Relaxed crystal structures

RuB (P63/mmc), relaxed in PBE:
{"group": "P6_3/mmc", "cell": {"a": 3.403, "c": 4.071}, "sites": [["B", "2a", 0, 0, 0], ["Ru", "2c", "1/3", "2/3", 0.25]]}

RhIrB2 (P-6m2), relaxed in PBE:
{"group": "P-6m2", "cell": {"a": 3.428, "c": 4.1}, "sites": [["Rh", "1c", "1/3", "2/3", 0], ["Ir", "1f", "2/3", "1/3", 0.5], ["B", "2g", 0, 0, 0.2571]]}
